Relaxed crystal structures

Ba3Ta6Si4O26 (P-62m), relaxed in r2SCAN:
{"group": "P-62m", "cell": {"a": 9.034, "c": 7.736}, "sites": [["Ba", "3g", 0.6027, 0, 0.5], ["Ta", "6i", 0.2382, 0, 0.244], ["Si", "4h", "1/3", "2/3", 0.2067], ["O", "2c", "1/3", "2/3", 0], ["O", "3f", 0.2804, 0, 0], ["O", "3g", 0.2269, 0, 0.5], ["O", "6i", 0.8214, 0, 0.2324], ["O", "12l", 0.4878, 0.1826, 0.2849]]}

SiPoO4 (I41/amd), relaxed in r2SCAN:
{"group": "I4_1/amd", "origin": 2, "cell": {"a": 6.937, "c": 6.184}, "sites": [["Po", "4a", 0, 0.75, 0.125], ["Si", "4b", 0, 0.25, 0.375], ["O", "16h", 0, 0.0721, 0.2018]]}
